Relaxed point defects in Ti4CN3 (R-3m)

Each is one defect in a periodic cell, named by the atoms that it adds and removes. Nearby atoms may have rearranged, and its site needn't be the most stable one. Unless it was free, the lattice is the bulk crystal's, which may come from another functional.

V in place of one Ti atom (C12N36Ti47V), relaxed in PBEsol:
96
Lattice="8.9643 5.1755 0 0 -10.351 0 2.9881 -3.4503 -9.7645" pbc="T T T"
C 4.484 -11.209 -9.761
C 2.992 -8.624 -9.761
C 5.978 -8.601 -9.753
C 8.965 -8.624 -9.762
C 4.504 -6.048 -9.753
C 7.453 -6.048 -9.754
C 10.459 -6.039 -9.761
C 5.979 -3.45 -9.762
C 8.964 -3.45 -9.76
C 2.994 -3.45 -9.761
C 7.473 -0.858 -9.761
C 10.463 -0.863 -9.761
V 5.979 -6.896 -8.625
Ti 2.99 -12.075 -8.545
Ti 4.486 -9.475 -8.536
Ti 7.473 -9.474 -8.538
Ti 3.001 -6.903 -8.538
Ti 8.956 -6.904 -8.537
Ti 4.494 -4.318 -8.538
Ti 7.461 -4.318 -8.537
Ti 10.458 -4.313 -8.543
Ti 5.978 -1.721 -8.544
Ti 8.967 -1.723 -8.545
Ti 10.464 0.864 -8.546
N 2.991 -10.348 -7.293
N 5.979 -10.343 -7.293
N 4.495 -7.756 -7.301
N 7.462 -7.756 -7.301
N 10.46 -7.762 -7.291
N 2.996 -5.178 -7.292
N 5.979 -5.186 -7.302
N 8.961 -5.177 -7.293
N 4.485 -2.587 -7.292
N 7.473 -2.587 -7.293
N 10.462 -2.586 -7.293
N 8.966 0.002 -7.292
Ti 2.982 -8.627 -6.075
Ti 5.979 -8.612 -6.093
Ti 4.498 -6.044 -6.097
Ti 7.464 -6.044 -6.094
Ti 10.461 -6.035 -6.084
Ti 2.993 -3.451 -6.083
Ti 8.964 -3.45 -6.081
Ti 5.98 -3.443 -6.078
Ti 4.484 -0.857 -6.083
Ti 7.469 -0.859 -6.081
Ti 10.461 -0.862 -6.083
Ti 8.974 1.72 -6.078
N 1.497 -9.486 -4.881
N 4.487 -9.485 -4.883
N 2.994 -6.898 -4.884
N 5.979 -6.899 -4.885
N 8.964 -6.898 -4.884
N 1.497 -4.31 -4.883
N 4.485 -4.314 -4.884
N 7.472 -4.315 -4.883
N 2.99 -1.725 -4.88
N 5.979 -1.726 -4.882
N 8.967 -1.724 -4.88
N 7.471 0.866 -4.883
Ti 2.991 -10.349 -3.683
Ti 1.498 -7.764 -3.678
Ti 4.488 -7.761 -3.682
Ti 7.469 -7.761 -3.682
Ti 2.986 -5.174 -3.684
Ti 5.977 -5.176 -3.686
Ti 8.971 -5.17 -3.683
Ti 1.494 -2.587 -3.681
Ti 4.488 -2.585 -3.681
Ti 7.473 -2.587 -3.678
Ti 5.98 -0.002 -3.682
Ti 8.968 0.003 -3.683
N 2.99 -8.618 -2.468
N 1.495 -6.036 -2.47
N 4.486 -6.035 -2.472
N 7.479 -6.04 -2.469
N 5.979 -3.451 -2.472
N 2.991 -3.449 -2.47
N 8.966 -3.449 -2.467
N 1.499 -0.86 -2.471
N 4.483 -0.86 -2.47
N 7.467 -0.864 -2.466
N 5.979 1.726 -2.468
N 8.967 1.725 -2.471
Ti 1.496 -9.487 -1.214
Ti 2.992 -6.881 -1.205
Ti 5.981 -6.9 -1.216
Ti 1.499 -4.312 -1.215
Ti 4.485 -4.312 -1.217
Ti 7.473 -4.314 -1.216
Ti 2.99 -1.726 -1.216
Ti 5.962 -1.733 -1.201
Ti 8.965 -1.724 -1.217
Ti 4.484 0.866 -1.217
Ti 7.472 0.863 -1.218
Ti 8.983 3.442 -1.204

V in place of one C atom (C11N36Ti48V), relaxed in PBEsol:
96
Lattice="8.9643 5.1755 0 0 -10.351 0 2.9881 -3.4503 -9.7645" pbc="T T T"
C 4.427 -11.295 -9.762
C 8.979 -8.623 -9.762
C 4.478 -6.073 -9.754
C 10.468 -0.851 -9.762
C 10.427 -6.03 -9.75
V 3.814 -2.93 -9.568
Ti 7.472 -9.496 -8.553
Ti 2.97 -6.924 -8.551
Ti 10.411 -4.269 -8.553
Ti 8.958 -1.719 -8.555
Ti 4.479 -9.492 -8.544
Ti 5.988 -6.966 -8.548
Ti 8.933 -6.905 -8.549
Ti 7.46 -4.313 -8.543
Ti 5.992 -1.715 -8.534
Ti 10.424 0.843 -8.496
Ti 2.804 -11.863 -8.289
Ti 4.576 -4.579 -8.313
N 4.421 -2.624 -7.361
N 5.972 -10.356 -7.295
N 4.485 -7.782 -7.285
N 7.469 -7.778 -7.286
N 10.408 -7.763 -7.257
N 2.973 -5.213 -7.261
N 8.947 -5.165 -7.289
N 7.461 -2.591 -7.299
N 10.443 -2.583 -7.291
N 8.967 0.003 -7.303
N 2.963 -10.255 -7.233
N 6.043 -5.239 -7.237
Ti 2.993 -8.62 -6.086
Ti 5.983 -8.65 -6.087
Ti 7.471 -6.035 -6.081
Ti 2.981 -3.452 -6.076
Ti 5.964 -3.443 -6.074
Ti 8.943 -3.442 -6.088
Ti 4.489 -0.87 -6.081
Ti 7.472 -0.866 -6.099
Ti 10.46 -0.861 -6.093
Ti 8.962 1.722 -6.077
Ti 4.479 -6.074 -6.031
Ti 10.413 -6.022 -6.029
N 4.503 -9.486 -4.894
N 2.993 -6.894 -4.882
N 5.993 -6.915 -4.878
N 8.95 -6.916 -4.878
N 4.483 -4.322 -4.872
N 7.457 -4.308 -4.889
N 10.449 -4.293 -4.893
N 2.99 -1.74 -4.888
N 5.978 -1.726 -4.889
N 8.947 -1.709 -4.89
N 7.468 0.858 -4.875
N 10.45 0.855 -4.875
Ti 3.032 -10.375 -3.746
Ti 4.497 -7.754 -3.672
Ti 7.47 -7.757 -3.668
Ti 1.486 -7.711 -3.738
Ti 2.987 -5.162 -3.684
Ti 5.991 -5.183 -3.675
Ti 8.944 -5.188 -3.713
Ti 1.502 -2.59 -3.679
Ti 4.479 -2.597 -3.679
Ti 7.469 -2.597 -3.686
Ti 5.97 -0.012 -3.694
Ti 8.951 -0.001 -3.671
N 3.075 -8.574 -2.558
N 1.486 -6.039 -2.478
N 4.485 -6.037 -2.47
N 7.479 -6.034 -2.46
N 2.987 -3.456 -2.465
N 5.973 -3.453 -2.466
N 8.946 -3.43 -2.541
N 1.503 -0.895 -2.54
N 4.475 -0.871 -2.479
N 7.462 -0.866 -2.474
N 5.979 1.72 -2.474
N 8.965 1.726 -2.461
Ti 1.612 -9.442 -1.643
Ti 7.425 -4.295 -1.269
Ti 8.957 3.404 -1.26
Ti 2.991 -6.895 -1.227
Ti 5.989 -6.892 -1.207
Ti 1.486 -4.329 -1.219
Ti 4.476 -4.326 -1.217
Ti 8.951 -1.751 -1.2
Ti 2.962 -1.734 -1.205
Ti 5.966 -1.724 -1.222
Ti 4.491 0.86 -1.229
Ti 7.456 0.862 -1.217
C 4.476 -7.768 -0.009
C 2.981 -5.204 -0.006
C 4.467 -2.594 -0.003
C 2.874 -0.007 -0.001
C 5.946 0.006 -0.006
C 8.951 -0.012 -0.004

V in place of one N atom (C12N35Ti48V), relaxed in PBEsol:
96
Lattice="8.9643 5.1755 0 0 -10.351 0 2.9881 -3.4503 -9.7645" pbc="T T T"
C 4.477 -11.19 -9.763
C 10.445 -6.055 -9.763
C 9.07 -8.682 -9.72
C 11.855 -3.506 -9.719
C 5.976 -3.333 -9.719
Ti 2.99 -12.074 -8.535
Ti 4.47 -9.486 -8.55
Ti 7.486 -9.487 -8.547
Ti 2.983 -6.917 -8.548
Ti 5.978 -6.9 -8.534
Ti 8.97 -6.909 -8.548
Ti 4.491 -4.298 -8.542
Ti 7.466 -4.298 -8.548
Ti 10.425 -4.333 -8.536
Ti 5.983 -1.678 -8.536
Ti 8.968 -1.724 -8.541
Ti 10.497 0.844 -8.53
N 2.984 -10.349 -7.294
N 5.976 -10.326 -7.3
N 4.485 -7.759 -7.301
N 7.475 -7.763 -7.301
N 10.472 -7.769 -7.294
N 3.012 -5.18 -7.298
N 5.981 -5.175 -7.3
N 8.948 -5.187 -7.3
N 4.48 -2.584 -7.293
N 7.469 -2.581 -7.295
N 10.455 -2.588 -7.295
N 8.971 -0.002 -7.294
Ti 2.99 -8.627 -6.095
Ti 5.981 -8.616 -6.1
Ti 10.459 -6.052 -6.092
Ti 4.486 -6.028 -6.092
Ti 7.465 -6.039 -6.094
Ti 2.995 -3.453 -6.055
Ti 8.96 -3.455 -6.099
Ti 5.966 -3.45 -6.095
Ti 4.478 -0.864 -6.093
Ti 7.473 -0.852 -6.094
Ti 10.476 -0.853 -6.094
Ti 8.98 1.727 -6.094
N 4.488 -9.481 -4.903
N 2.99 -6.898 -4.889
N 5.982 -6.907 -4.899
N 8.969 -6.902 -4.888
N 1.495 -4.314 -4.876
N 4.488 -4.311 -4.875
N 7.48 -4.309 -4.902
N 10.456 -4.305 -4.905
N 2.991 -1.72 -4.879
N 5.979 -1.723 -4.891
N 8.964 -1.731 -4.906
N 7.466 0.864 -4.902
Ti 2.987 -10.324 -3.717
Ti 7.487 -7.775 -3.696
Ti 1.49 -7.747 -3.689
Ti 4.489 -7.746 -3.695
Ti 2.993 -5.209 -3.704
Ti 6.003 -5.187 -3.723
Ti 8.985 -5.18 -3.694
Ti 1.47 -2.572 -3.701
Ti 4.518 -2.567 -3.703
Ti 7.458 -2.599 -3.689
Ti 5.96 -0.001 -3.691
Ti 8.948 -0.009 -3.718
N 2.99 -8.595 -2.49
N 1.453 -6.075 -2.493
N 4.529 -6.077 -2.493
N 7.498 -6.052 -2.489
N 6.033 -3.468 -2.491
N 8.966 -3.449 -2.489
N 7.446 -0.876 -2.493
N 1.483 -0.803 -2.493
N 4.495 -0.802 -2.494
N 5.98 1.727 -2.489
N 8.912 1.708 -2.491
V 3.001 -3.447 -1.466
Ti 1.478 -9.416 -1.22
Ti 6.027 -6.953 -1.22
Ti 2.989 -6.867 -1.234
Ti 1.175 -4.497 -1.237
Ti 4.805 -4.501 -1.235
Ti 7.544 -4.328 -1.221
Ti 8.915 -1.773 -1.221
Ti 5.95 -1.74 -1.233
Ti 2.988 -1.352 -1.235
Ti 7.404 0.844 -1.223
Ti 4.504 0.932 -1.223
Ti 8.995 3.434 -1.233
C 2.99 -5.121 -0.087
C 1.542 -2.612 -0.088
C 4.44 -2.612 -0.086
C 4.491 -7.739 0
C 0.025 -0.004 0
C 5.955 -0.004 0
C 7.49 2.573 0
